Relaxed structures from a DFT study of the CsCl-type NiAl(110) / about 10 Å of melt-quenched TaN / CsCl-type NiAl(110) junction

They can include metastable forms and reference structures, such as a clean host or a free molecule. Learned potentials proposed many of the starting structures, and made any amorphous part.

The stack (Al80N39Ni80Ta39), relaxed in r2SCAN under constraints:
238
Lattice="9.9204 0 0 3.3068 9.353 0 0 0 42" pbc="T T F"
Ni 1.653 1.169 6.5
Al 4.133 1.169 6.5
Ni 6.614 1.169 6.5
Al 9.094 1.169 6.5
Al 2.48 3.507 6.5
Ni 4.96 3.507 6.5
Al 7.44 3.507 6.5
Ni 9.92 3.507 6.5
Ni 3.307 5.846 6.5
Al 5.787 5.846 6.5
Ni 8.267 5.846 6.5
Al 10.747 5.846 6.5
Al 4.133 8.184 6.5
Ni 6.614 8.184 6.5
Al 9.094 8.184 6.5
Ni 11.574 8.184 6.5
Ni 0 0 8.525
Al 2.48 0 8.525
Ni 4.96 0 8.525
Al 7.44 0 8.525
Al 0.827 2.338 8.525
Ni 3.307 2.338 8.525
Al 5.787 2.338 8.525
Ni 8.267 2.338 8.525
Ni 1.653 4.676 8.525
Al 4.133 4.676 8.525
Ni 6.614 4.676 8.525
Al 9.094 4.676 8.525
Al 2.48 7.015 8.525
Ni 4.96 7.015 8.525
Al 7.44 7.015 8.525
Ni 9.92 7.015 8.525
Ni 6.572 1.202 10.522
Al 9.073 1.153 10.538
Ni 4.93 3.518 10.526
Al 7.43 3.52 10.513
Ni 9.903 3.49 10.497
Ni 3.339 5.834 10.507
Al 5.806 5.859 10.522
Ni 8.314 5.87 10.531
Ni 1.628 1.163 10.575
Al 4.1 1.182 10.576
Al 2.457 3.513 10.601
Al 10.788 5.803 10.574
Ni 11.592 8.141 10.59
Al 4.144 8.178 10.555
Ni 6.617 8.196 10.573
Al 9.097 8.199 10.558
Al 7.366 0.069 12.491
Al 10.684 2.349 12.548
Ni 8.208 2.372 12.513
Ni 6.645 4.719 12.48
Al 9.13 4.678 12.53
Ni 10.003 6.977 12.543
Ni 4.919 0.036 12.631
Al 5.726 2.356 12.575
Al 4.153 4.645 12.568
Al 2.566 6.891 12.589
Ni 5.005 6.979 12.568
Al 7.512 7.033 12.587
Al 5.785 9.314 12.624
Ni 13.206 9.304 12.587
Ni 3.231 2.355 12.657
Ni 1.689 4.632 12.863
Ni 11.542 8.218 14.265
Ni 1.524 1.197 14.466
Ni 9.778 3.47 14.54
Al 7.337 3.569 14.466
Al 5.927 5.915 14.519
Ni 6.478 1.16 14.645
Al 8.917 1.183 14.574
Ni 4.818 3.459 14.634
Ni 3.533 5.682 14.65
Ni 8.481 5.837 14.59
Al 9.189 8.15 14.591
Al 3.93 1.191 14.685
Al 4.052 8.151 14.675
Ni 6.828 8.154 14.77
Al 10.97 6.024 14.922
Al 2.327 3.478 15.045
N 3.715 8.469 16.578
Ta 5.48 4.492 16.82
Ta 11.374 8.567 16.816
Ta 5.408 0.518 16.939
Ta 0.547 1.36 16.853
Ta 7.607 2.415 16.92
Ta 9.831 4.425 16.872
N 11.359 6.168 16.938
Ta 7.776 6.55 16.932
Ta 5.755 8.566 17.043
N 1.611 3.231 17.087
N 7.643 4.476 17.294
N 5.663 6.474 17.526
N 9.274 7.941 17.539
N 5.561 2.551 17.575
Ta 3.487 6.585 17.564
Ta 3.356 2.48 17.677
N 3.816 4.548 17.982
N 7.143 0.731 18.087
N 3.646 0.484 18.223
N 9.328 2.785 18.171
Ta 10.243 6.49 18.699
N 12.064 7.957 18.661
Ta 8.91 0.918 19.052
Ta 8.102 8.471 19.294
Ta 1.161 3.128 19.431
Ta 8.26 4.22 19.363
N 8.112 6.33 19.407
Ta 1.904 0.304 19.503
Ta 6.135 2.119 19.572
Ta 5.945 6.661 19.645
N 6.17 4.339 19.707
Ta 4.041 4.513 20.005
N 10.408 4.995 20.266
N 4.921 0.608 20.647
N 10.349 1.577 20.638
N 10.127 7.712 20.597
Ta 12.263 7.889 20.63
N 4.729 8.066 20.87
N 2.656 3.277 21.081
N 2.895 6.037 21.077
Ta 8.835 6.301 21.559
Ta 8.544 2.181 21.658
N 8.469 4.237 21.733
Ta 4.285 2.208 21.848
N 6.448 2.207 21.799
Ta 6.706 8.526 21.792
Ta 6.547 0.041 21.884
Ta 6.283 4.285 21.852
N 6.652 6.39 21.883
Ta 11.575 4.752 21.984
N 11.955 9.344 22.097
Ta 0.912 0.264 22.358
Ta 4.468 6.561 22.384
N 8.482 8.084 22.763
N 2.89 0.969 22.852
N 10.289 5.999 23.135
N 3.179 5.288 23.524
N 3.606 7.951 23.579
N 8.506 2.172 23.737
N 10.972 3.632 23.79
Ta 8.962 4.221 23.881
N 4.584 2.399 24.04
N 6.757 4.179 23.962
N 6.66 0.233 24.056
Ta 6.796 6.245 24.096
Ta 4.563 0.346 24.226
Ta 12.073 9.308 24.249
N 0.794 0.837 24.438
Ta 9.511 7.39 24.444
Ta 2.278 2.178 24.451
Ta 4.683 4.401 24.458
Ta 6.745 2.25 24.741
Ta 11.59 5.361 24.884
Ta 5.212 8.38 24.875
N 7.419 7.89 25.119
N 11.394 7.547 25.283
N 5.441 6.081 25.581
Ni 10.205 0.857 26.412
Al 9.168 5.482 26.702
Ni 8.34 3.216 26.842
Ni 3.302 3.399 26.767
Al 2.762 0.954 26.939
Al 10.813 3.249 26.946
Al 12.583 7.921 26.872
Al 7.688 0.881 27.013
Ni 5.254 0.958 26.977
Al 4.213 5.629 26.997
Ni 10.191 7.769 27.01
Al 7.672 7.984 26.963
Al 5.86 3.295 27.076
Ni 6.708 5.629 27.074
Ni 11.721 5.559 27.304
Ni 5.044 7.988 27.257
Al 9.259 2.081 28.903
Al 7.616 4.393 28.948
Ni 8.448 6.698 28.869
Ni 1.826 2.126 28.98
Al 4.29 2.107 28.952
Ni 6.786 2.053 29.013
Ni 10.078 4.421 28.984
Ni 5.117 4.464 29.037
Ni 3.459 6.804 29.021
Ni 6.774 9.121 28.962
Al 9.262 9.075 28.963
Ni 11.707 9.05 29.014
Al 4.245 9.209 29.006
Al 2.685 4.373 29.079
Al 5.981 6.756 29.07
Al 10.877 6.779 29.109
Al 2.649 0.936 31.011
Ni 5.122 0.913 30.996
Al 7.607 0.917 31.023
Ni 10.069 0.951 31.01
Al 5.966 3.253 31.019
Ni 8.436 3.251 30.998
Al 10.915 3.264 31.02
Al 4.31 5.618 31.047
Ni 6.793 5.581 31.045
Al 9.251 5.594 31.012
Ni 11.758 5.604 31.044
Al 7.61 7.927 30.995
Ni 5.125 7.961 31.025
Al 12.565 7.953 31.048
Ni 3.515 3.257 31.052
Ni 10.063 7.952 31.059
Ni 1.826 2.097 33.046
Al 4.306 2.097 33.046
Ni 6.786 2.097 33.046
Al 9.267 2.097 33.046
Al 2.653 4.435 33.046
Ni 5.133 4.435 33.046
Al 7.613 4.435 33.046
Ni 10.093 4.435 33.046
Ni 3.48 6.774 33.046
Al 5.96 6.774 33.046
Ni 8.44 6.774 33.046
Al 10.92 6.774 33.046
Al 4.306 9.112 33.046
Ni 6.786 9.112 33.046
Al 9.267 9.112 33.046
Ni 11.747 9.112 33.046
Al 2.653 0.928 35.071
Ni 5.133 0.928 35.071
Al 7.613 0.928 35.071
Ni 10.093 0.928 35.071
Ni 3.48 3.266 35.071
Al 5.96 3.266 35.071
Ni 8.44 3.266 35.071
Al 10.92 3.266 35.071
Al 4.306 5.604 35.071
Ni 6.786 5.604 35.071
Al 9.267 5.604 35.071
Ni 11.747 5.604 35.071
Ni 5.133 7.943 35.071
Al 7.613 7.943 35.071
Ni 10.093 7.943 35.071
Al 12.573 7.943 35.071

The stack (Al80N39Ni80Ta39), relaxed in r2SCAN under constraints:
238
Lattice="9.9204 0 0 3.3068 9.353 0 0 0 42" pbc="T T F"
Ni 1.653 1.169 6.5
Al 4.133 1.169 6.5
Ni 6.614 1.169 6.5
Al 9.094 1.169 6.5
Al 2.48 3.507 6.5
Ni 4.96 3.507 6.5
Al 7.44 3.507 6.5
Ni 9.92 3.507 6.5
Ni 3.307 5.846 6.5
Al 5.787 5.846 6.5
Ni 8.267 5.846 6.5
Al 10.747 5.846 6.5
Al 4.133 8.184 6.5
Ni 6.614 8.184 6.5
Al 9.094 8.184 6.5
Ni 11.574 8.184 6.5
Ni 0 0 8.525
Al 2.48 0 8.525
Ni 4.96 0 8.525
Al 7.44 0 8.525
Al 0.827 2.338 8.525
Ni 3.307 2.338 8.525
Al 5.787 2.338 8.525
Ni 8.267 2.338 8.525
Ni 1.653 4.676 8.525
Al 4.133 4.676 8.525
Ni 6.614 4.676 8.525
Al 9.094 4.676 8.525
Al 2.48 7.015 8.525
Ni 4.96 7.015 8.525
Al 7.44 7.015 8.525
Ni 9.92 7.015 8.525
Al 4.152 1.135 10.544
Ni 6.648 1.133 10.499
Al 2.471 3.518 10.533
Ni 4.977 3.48 10.498
Al 7.464 3.486 10.547
Al 5.773 5.848 10.522
Ni 3.245 5.884 10.504
Al 4.119 8.21 10.545
Ni 1.691 1.186 10.552
Al 9.116 1.166 10.563
Ni 9.931 3.517 10.586
Ni 8.24 5.822 10.572
Al 10.712 5.86 10.569
Ni 6.611 8.178 10.569
Al 9.083 8.167 10.579
Ni 11.552 8.19 10.556
Al 4.094 4.707 12.397
Ni 3.335 2.327 12.52
Al 5.829 2.274 12.456
Ni 6.617 4.667 12.527
Ni 4.919 7.033 12.506
Ni 0.016 0.02 12.627
Al 2.476 0.008 12.606
Al 0.862 2.319 12.592
Ni 8.308 2.307 12.621
Al 9.074 4.702 12.647
Ni 11.529 4.705 12.592
Al 7.407 7.018 12.601
Al 12.336 7.072 12.609
Al 10.752 9.339 12.604
Ni 9.867 7.01 12.672
Ni 8.266 9.307 12.659
Ni 4.954 3.518 14.215
Ni 3.328 5.772 14.379
Ni 6.426 1.201 14.522
Ni 10.01 3.474 14.546
Al 5.741 5.78 14.533
Al 2.53 3.496 14.588
Al 7.52 3.493 14.593
Al 4.198 8.062 14.608
Ni 6.606 8.243 14.626
Al 8.989 1.025 14.671
Ni 1.592 1.146 14.676
Al 4.07 1.222 14.688
Ni 8.205 6.026 14.699
Al 9.356 8.204 14.735
Al 10.791 5.747 14.78
Ni 11.803 7.931 15.299
N 8.45 7.154 16.431
N 1.077 1.143 16.531
Ta 5.483 3.067 16.524
N 7.635 3.172 16.509
Ta 3.503 5.62 16.809
N 5.702 5.078 16.926
Ta 7.349 1.068 16.976
Ta 9.649 2.706 17.027
Ta 6.337 6.984 16.996
Ta 8.114 9.182 17.046
Ta 2.751 1.955 17.163
Ta 8.219 5.083 17.214
Ta 3.294 9.075 17.326
Ta 10.425 7.244 17.389
N 4.266 7.333 17.445
N 3.786 3.703 17.656
N 11.963 5.933 18.294
N 1.33 2.875 18.438
N 9.682 9.043 18.357
N 3.754 0.888 18.481
N 8.943 1.318 18.49
N 6.246 2.47 18.513
N 9.265 6.125 18.713
Ta 5.524 4.512 18.973
N 5.947 6.519 19.218
N 4.527 9.168 19.281
Ta 2.623 4.182 19.371
Ta 6.364 8.514 19.506
Ta 3.788 7.076 19.555
Ta 11.239 9.209 19.621
Ta 7.868 2.767 19.822
Ta 5.129 1.476 19.969
Ta 10.792 6.547 20.032
Ta 0.665 1.712 20.078
Ta 7.858 5.683 20.086
N 4.414 3.295 20.349
N 2.629 5.719 20.78
N 1.777 3.175 20.942
N 3.469 0.412 20.997
N 8.739 1.194 21.178
N 7.31 7.165 21.361
N 10.889 8.174 21.421
N 8.232 4.153 21.54
N 4.419 7.47 21.584
Ta 10.42 4.582 21.725
Ta 5.994 3.547 22.047
Ta 6.901 0.699 22.216
Ta 3.094 2.101 22.152
N 1.182 1.133 22.303
N 5.125 1.597 22.361
Ta 13.034 8.904 22.355
Ta 6.086 8.437 22.46
Ta 3.569 5.823 22.569
Ta 9.216 2.502 22.79
N 4.002 3.853 22.818
Ta 8.008 6.016 22.888
Ta 10.807 7.266 23.225
N 11.572 5.237 23.254
N 6.261 5.095 23.42
N 7.289 2.443 23.464
N 7.267 7.784 24.048
N 4.657 8.433 24.011
N 9.736 9.071 24.082
Ta 4.523 0.677 24.438
Ta 1.454 1.161 24.489
N 3.82 5.896 24.622
N 9.785 2.569 24.745
Ta 10.246 4.749 24.748
Ta 8.138 0.869 24.824
Ta 3.632 3.867 24.798
Ta 5.796 6.473 24.891
Ta 6.761 3.678 25.008
N 5.075 2.5 25.123
N 8.273 5.346 25.13
Ta 3.071 7.77 25.101
N 11.015 6.766 25.311
Ta 8.899 7.46 25.326
N 2.921 0.792 25.847
Al 9.836 2.471 26.776
Ni 2.403 2.516 26.89
Ni 4.256 0.043 27.119
Ni 9.188 0.053 27.096
Al 5.034 2.488 27.099
Al 8.308 4.898 27.143
Al 1.695 0.031 27.164
Ni 7.5 2.485 27.232
Ni 5.711 4.864 27.223
Al 11.409 7.063 27.226
Al 6.683 0.139 27.273
Ni 10.795 4.614 27.336
Al 3.296 4.829 27.379
Al 6.643 7.125 27.401
Ni 4.126 7.167 27.381
Ni 9.063 7.217 27.728
Ni 0.823 1.322 29.038
Al 3.303 1.333 29.177
Al 8.284 1.259 29.235
Ni 5.794 1.368 29.18
Ni 9.142 3.542 29.178
Al 6.669 3.661 29.225
Al 1.719 3.564 29.274
Ni 4.22 3.61 29.251
Al 9.985 5.846 29.343
Ni 2.486 5.966 29.283
Al 4.996 5.97 29.323
Ni 7.498 5.961 29.346
Al 3.259 8.339 29.29
Ni 5.733 8.383 29.281
Ni 10.711 8.29 29.356
Al 8.181 8.455 29.401
Al 9.939 2.428 31.247
Al 6.582 0.15 31.302
Ni 9.037 0.108 31.313
Al 1.609 0.16 31.268
Ni 4.061 0.169 31.34
Ni 2.51 2.463 31.301
Al 4.985 2.467 31.281
Ni 7.466 2.455 31.287
Ni 10.792 4.742 31.327
Al 3.348 4.79 31.292
Ni 5.86 4.81 31.305
Al 8.313 4.76 31.296
Ni 9.084 7.128 31.288
Al 11.57 7.115 31.321
Ni 4.121 7.152 31.297
Al 6.6 7.158 31.314
Ni 0.827 1.288 33.32
Al 3.307 1.288 33.32
Ni 5.788 1.288 33.32
Al 8.268 1.288 33.32
Al 1.654 3.626 33.32
Ni 4.134 3.626 33.32
Al 6.614 3.626 33.32
Ni 9.094 3.626 33.32
Ni 2.481 5.964 33.32
Al 4.961 5.964 33.32
Ni 7.441 5.964 33.32
Al 9.921 5.964 33.32
Al 3.307 8.303 33.32
Ni 5.788 8.303 33.32
Al 8.268 8.303 33.32
Ni 10.748 8.303 33.32
Al 1.654 0.119 35.345
Ni 4.134 0.119 35.345
Al 6.614 0.119 35.345
Ni 9.094 0.119 35.345
Ni 2.481 2.457 35.345
Al 4.961 2.457 35.345
Ni 7.441 2.457 35.345
Al 9.921 2.457 35.345
Al 3.307 4.795 35.345
Ni 5.788 4.795 35.345
Al 8.268 4.795 35.345
Ni 10.748 4.795 35.345
Ni 4.134 7.134 35.345
Al 6.614 7.134 35.345
Ni 9.094 7.134 35.345
Al 11.574 7.134 35.345

The stack (Al80N39Ni80Ta39), relaxed in r2SCAN under constraints:
238
Lattice="9.9204 0 0 3.3068 9.353 0 0 0 42" pbc="T T F"
Ni 1.653 1.169 6.5
Al 4.133 1.169 6.5
Ni 6.614 1.169 6.5
Al 9.094 1.169 6.5
Al 2.48 3.507 6.5
Ni 4.96 3.507 6.5
Al 7.44 3.507 6.5
Ni 9.92 3.507 6.5
Ni 3.307 5.846 6.5
Al 5.787 5.846 6.5
Ni 8.267 5.846 6.5
Al 10.747 5.846 6.5
Al 4.133 8.184 6.5
Ni 6.614 8.184 6.5
Al 9.094 8.184 6.5
Ni 11.574 8.184 6.5
Ni 0 0 8.525
Al 2.48 0 8.525
Ni 4.96 0 8.525
Al 7.44 0 8.525
Al 0.827 2.338 8.525
Ni 3.307 2.338 8.525
Al 5.787 2.338 8.525
Ni 8.267 2.338 8.525
Ni 1.653 4.676 8.525
Al 4.133 4.676 8.525
Ni 6.614 4.676 8.525
Al 9.094 4.676 8.525
Al 2.48 7.015 8.525
Ni 4.96 7.015 8.525
Al 7.44 7.015 8.525
Ni 9.92 7.015 8.525
Ni 1.672 1.157 10.538
Al 4.141 1.161 10.537
Ni 6.637 1.153 10.549
Al 2.487 3.512 10.523
Ni 4.971 3.509 10.526
Ni 9.938 3.507 10.499
Ni 8.245 5.846 10.525
Ni 3.293 5.866 10.53
Al 10.736 5.859 10.544
Al 9.099 1.156 10.57
Al 7.449 3.492 10.55
Al 5.784 5.851 10.555
Al 4.12 8.199 10.57
Ni 6.601 8.188 10.573
Al 9.088 8.178 10.563
Ni 11.555 8.186 10.57
Al 0.819 2.31 12.501
Ni 3.297 2.332 12.522
Al 5.789 2.326 12.534
Al 9.11 4.643 12.486
Al 4.131 4.706 12.511
Ni 11.563 4.677 12.541
Ni 4.957 0.011 12.575
Ni 8.251 2.292 12.621
Ni 6.661 4.668 12.579
Ni 4.96 7.037 12.583
Al 7.436 7.038 12.606
Ni 9.925 7.02 12.625
Al 12.402 7.026 12.592
Al 5.77 9.337 12.641
Ni 13.174 9.34 12.685
Al 10.716 9.35 12.65
Ni 4.922 3.523 14.416
Ni 8.305 5.706 14.44
Al 4.008 1.191 14.549
Ni 9.882 3.434 14.461
Al 2.451 3.519 14.523
Ni 3.325 5.838 14.534
Ni 1.532 1.26 14.551
Al 5.8 5.849 14.576
Al 10.802 5.815 14.6
Ni 11.6 8.131 14.64
Al 8.981 1.118 14.74
Ni 6.398 1.27 14.664
Al 7.447 3.44 14.729
Al 4.206 8.198 14.714
Al 9.089 8.247 14.655
Ni 6.678 8.122 14.802
N 9.444 6.005 15.984
N 11.881 9.27 16.344
Ta 5.504 3.905 16.76
Ta 7.688 6.619 16.809
Ta 9.519 4.146 16.92
Ta 4.719 0.076 17.049
Ta 4.281 6.634 17.046
Ta 0.629 0.625 17.141
N 7.598 3.481 17.067
Ta 10.728 7.513 17.055
N 2.722 0.574 17.312
Ta 7.321 1.364 17.323
N 3.559 4.64 17.312
Ta 2.981 2.588 17.367
N 10.845 2.737 17.48
N 5.085 2.105 17.555
N 6.084 5.761 17.786
N 10.727 5.472 18.045
N 12.445 7.196 18.15
N 8.823 7.616 18.125
N 4.7 8.137 18.505
N 9.194 1.082 18.646
Ta 7.147 4.321 19.038
Ta 2.705 5.351 19.066
N 2.822 2.472 19.334
Ta 2.485 0.2 19.385
Ta 9.563 8.956 19.501
Ta 10.695 2.414 19.607
Ta 9.508 5.886 19.573
N 4.458 0.377 19.712
N 9.092 3.753 19.741
Ta 5.453 6.544 19.701
Ta 4.985 2.429 19.825
Ta 12.609 8.524 19.761
N 4.694 4.566 19.852
Ta 7.94 1.797 20.14
N 7.432 5.988 20.235
N 11.24 5.022 20.611
N 10.442 7.53 20.623
N 0.886 0.386 20.663
N 6.675 3.221 20.744
N 3.552 6.627 20.667
N 6.225 8.143 21.043
N 4.15 2.475 21.689
N 1.235 2.597 21.672
Ta 9.852 4.086 21.907
Ta 4.205 4.681 21.857
Ta 4.108 0.208 21.955
Ta 11.726 6.519 22.004
N 12.439 8.511 22.014
Ta 7.162 6.497 22.216
Ta 4.559 7.913 22.242
Ta 10.489 9.192 22.198
Ta 9.826 1.145 22.423
Ta 7.146 3.082 22.716
N 6.011 4.897 22.679
N 8.646 8.25 22.8
Ta 2.613 2.446 23.101
N 10.344 5.478 23.289
N 3.609 6.243 23.351
N 6.45 1.368 23.54
N 9.063 2.839 23.613
N 3.773 0.872 24.051
N 3.937 3.741 24.122
N 7.771 6.408 24.234
Ta 9.852 7.253 24.225
N 9.684 0.414 24.519
Ta 2.068 4.821 24.491
Ta 8.722 4.691 24.619
Ta 5.173 5.158 24.617
Ta 1.798 0.154 24.661
N 6.824 3.848 24.839
Ta 2.963 7.591 24.845
Ta 7.468 8.31 24.804
Ta 5.175 2.213 24.875
Ta 7.767 0.626 24.952
Ta 10.374 2.422 25.118
N 11.009 8.111 25.629
Al 7.245 3.784 26.825
Ni 3.37 5.924 26.751
Al 10.798 6.201 26.873
Al 2.344 3.682 27.032
Ni 9.721 4.028 27.017
Ni 8.256 6.231 27.068
Al 9.082 8.563 27.056
Ni 1.59 1.337 27.236
Al 4 1.403 27.238
Ni 6.447 1.535 27.164
Ni 4.839 3.752 27.186
Al 5.759 6.161 27.185
Al 4.141 8.396 27.193
Ni 6.565 8.454 27.171
Al 8.97 1.57 27.297
Ni 11.617 8.562 27.329
Ni 11.464 4.989 29.037
Ni 9.921 7.305 29.037
Al 10.622 2.68 29.114
Ni 6.544 4.942 29.131
Al 4.029 4.984 29.102
Al 9.006 5.012 29.108
Al 7.422 7.292 29.146
Al 12.388 7.259 29.141
Al 2.419 0.271 29.226
Ni 4.909 0.275 29.197
Al 7.353 0.336 29.199
Ni 9.843 0.274 29.18
Al 5.665 2.64 29.185
Ni 3.161 2.656 29.165
Ni 8.114 2.722 29.197
Ni 4.962 7.287 29.209
Al 10.685 6.142 31.14
Ni 1.533 1.49 31.165
Al 4.028 1.469 31.189
Ni 6.504 1.462 31.209
Al 8.994 1.478 31.174
Al 2.364 3.828 31.159
Ni 4.833 3.809 31.184
Al 7.331 3.816 31.199
Ni 9.805 3.816 31.178
Ni 3.256 6.138 31.171
Al 5.73 6.123 31.185
Ni 8.213 6.131 31.171
Al 4.074 8.478 31.196
Ni 6.584 8.461 31.196
Al 9.051 8.454 31.17
Ni 11.52 8.475 31.185
Al 2.398 0.297 33.2
Ni 4.878 0.297 33.2
Al 7.358 0.297 33.2
Ni 9.838 0.297 33.2
Ni 3.225 2.635 33.2
Al 5.705 2.635 33.2
Ni 8.185 2.635 33.2
Al 10.665 2.635 33.2
Al 4.051 4.973 33.2
Ni 6.531 4.973 33.2
Al 9.011 4.973 33.2
Ni 11.492 4.973 33.2
Ni 4.878 7.311 33.2
Al 7.358 7.311 33.2
Ni 9.838 7.311 33.2
Al 12.318 7.311 33.2
Ni 1.571 1.466 35.225
Al 4.051 1.466 35.225
Ni 6.531 1.466 35.225
Al 9.011 1.466 35.225
Al 2.398 3.804 35.225
Ni 4.878 3.804 35.225
Al 7.358 3.804 35.225
Ni 9.838 3.804 35.225
Ni 3.225 6.142 35.225
Al 5.705 6.142 35.225
Ni 8.185 6.142 35.225
Al 10.665 6.142 35.225
Al 4.051 8.48 35.225
Ni 6.531 8.48 35.225
Al 9.011 8.48 35.225
Ni 11.492 8.48 35.225

One of the parted halves (Al40N39Ni40Ta39), relaxed in r2SCAN with the first 32 atoms held:
158
Lattice="9.9204 0 0 3.3068 9.353 0 0 0 42" pbc="T T F"
Ni 1.653 1.169 6.5
Al 4.133 1.169 6.5
Ni 6.614 1.169 6.5
Al 9.094 1.169 6.5
Al 2.48 3.507 6.5
Ni 4.96 3.507 6.5
Al 7.44 3.507 6.5
Ni 9.92 3.507 6.5
Ni 3.307 5.846 6.5
Al 5.787 5.846 6.5
Ni 8.267 5.846 6.5
Al 10.747 5.846 6.5
Al 4.133 8.184 6.5
Ni 6.614 8.184 6.5
Al 9.094 8.184 6.5
Ni 11.574 8.184 6.5
Ni 0 0 8.525
Al 2.48 0 8.525
Ni 4.96 0 8.525
Al 7.44 0 8.525
Al 0.827 2.338 8.525
Ni 3.307 2.338 8.525
Al 5.787 2.338 8.525
Ni 8.267 2.338 8.525
Ni 1.653 4.676 8.525
Al 4.133 4.676 8.525
Ni 6.614 4.676 8.525
Al 9.094 4.676 8.525
Al 2.48 7.015 8.525
Ni 4.96 7.015 8.525
Al 7.44 7.015 8.525
Ni 9.92 7.015 8.525
Ni 6.579 1.204 10.523
Al 9.078 1.158 10.538
Ni 4.93 3.514 10.523
Al 7.429 3.523 10.514
Ni 9.909 3.493 10.504
Ni 3.331 5.833 10.508
Al 5.801 5.857 10.529
Ni 8.305 5.871 10.527
Ni 1.631 1.162 10.581
Al 4.104 1.179 10.578
Al 2.458 3.509 10.598
Al 10.782 5.81 10.572
Ni 11.59 8.148 10.579
Al 4.146 8.175 10.554
Ni 6.617 8.189 10.564
Al 9.097 8.198 10.555
Al 7.377 0.072 12.495
Ni 8.212 2.374 12.51
Ni 6.625 4.701 12.5
Al 9.114 4.689 12.518
Ni 9.994 6.994 12.545
Ni 4.94 0.017 12.627
Al 5.737 2.344 12.572
Al 10.693 2.348 12.563
Al 4.144 4.654 12.551
Al 2.56 6.912 12.582
Ni 5.005 6.984 12.588
Al 7.508 7.024 12.589
Al 5.801 9.308 12.609
Ni 13.208 9.305 12.574
Ni 3.234 2.359 12.676
Ni 1.67 4.655 12.829
Ni 11.542 8.231 14.278
Ni 1.564 1.144 14.458
Ni 9.761 3.512 14.507
Al 7.359 3.564 14.495
Al 5.936 5.91 14.537
Al 8.948 1.196 14.568
Ni 4.885 3.502 14.591
Ni 3.536 5.711 14.622
Ni 8.496 5.844 14.605
Al 9.183 8.161 14.615
Al 3.994 1.191 14.661
Ni 6.508 1.162 14.684
Al 4.048 8.161 14.679
Ni 6.81 8.153 14.759
Al 2.409 3.493 14.913
Al 10.974 6.038 14.89
N 3.702 8.449 16.592
N 1.678 3.16 16.728
Ta 5.483 4.421 16.829
Ta 9.893 4.401 16.842
Ta 11.378 8.57 16.827
Ta 0.555 1.308 16.866
Ta 7.775 6.5 16.941
Ta 5.37 0.527 16.973
Ta 7.662 2.392 16.977
N 11.358 6.093 16.966
Ta 5.746 8.513 17.041
N 7.667 4.442 17.319
N 5.658 6.406 17.524
N 9.244 7.93 17.54
N 5.563 2.526 17.64
Ta 3.487 6.535 17.556
Ta 3.256 2.475 17.688
N 3.772 4.496 17.97
N 7.126 0.695 18.086
N 3.615 0.462 18.231
N 9.469 2.795 18.177
Ta 10.228 6.513 18.704
N 12.052 7.952 18.67
Ta 8.882 0.92 19.07
Ta 8.083 8.449 19.312
Ta 8.342 4.187 19.396
N 8.102 6.307 19.435
Ta 1.909 0.176 19.518
Ta 6.175 2.119 19.601
Ta 5.966 6.592 19.637
Ta 1.068 2.984 19.729
N 6.201 4.289 19.77
Ta 4.059 4.449 19.997
N 10.359 4.957 20.161
N 10.124 7.66 20.636
Ta 12.269 7.894 20.636
N 4.961 0.558 20.696
N 0.486 1.307 20.665
N 4.703 7.983 20.869
N 2.859 6.009 20.989
N 2.665 3.238 21.097
Ta 8.809 6.246 21.569
N 8.346 4.245 21.729
Ta 4.257 2.14 21.771
Ta 8.867 2.212 21.763
Ta 6.659 8.486 21.836
N 6.624 2.11 21.871
Ta 6.201 4.243 21.926
Ta 11.587 4.732 21.924
Ta 9.891 9.318 21.92
N 6.612 6.354 21.964
N 11.944 9.303 22.206
Ta 4.414 6.481 22.332
Ta 0.883 0.168 22.483
N 2.874 1.013 22.842
N 8.469 8.069 22.753
N 10.255 5.776 23.192
N 3.106 5.011 23.44
N 3.523 7.782 23.634
Ta 6.451 2.154 23.917
Ta 9.029 4.082 23.901
N 8.488 2.042 23.968
Ta 6.821 6.184 24.106
N 6.82 4.161 24.171
N 6.552 0.13 24.314
Ta 4.336 0.279 24.263
Ta 12.027 9.188 24.278
Ta 2.064 2.068 24.444
Ta 9.403 7.368 24.441
Ta 4.643 4.366 24.482
N 0.755 0.606 24.625
N 4.292 2.342 24.802
Ta 11.576 5.5 24.759
Ta 5.178 8.107 24.899
N 10.739 3.727 25.049
N 7.472 7.826 25.223
N 11.242 7.384 25.316
N 5.14 6.103 25.372
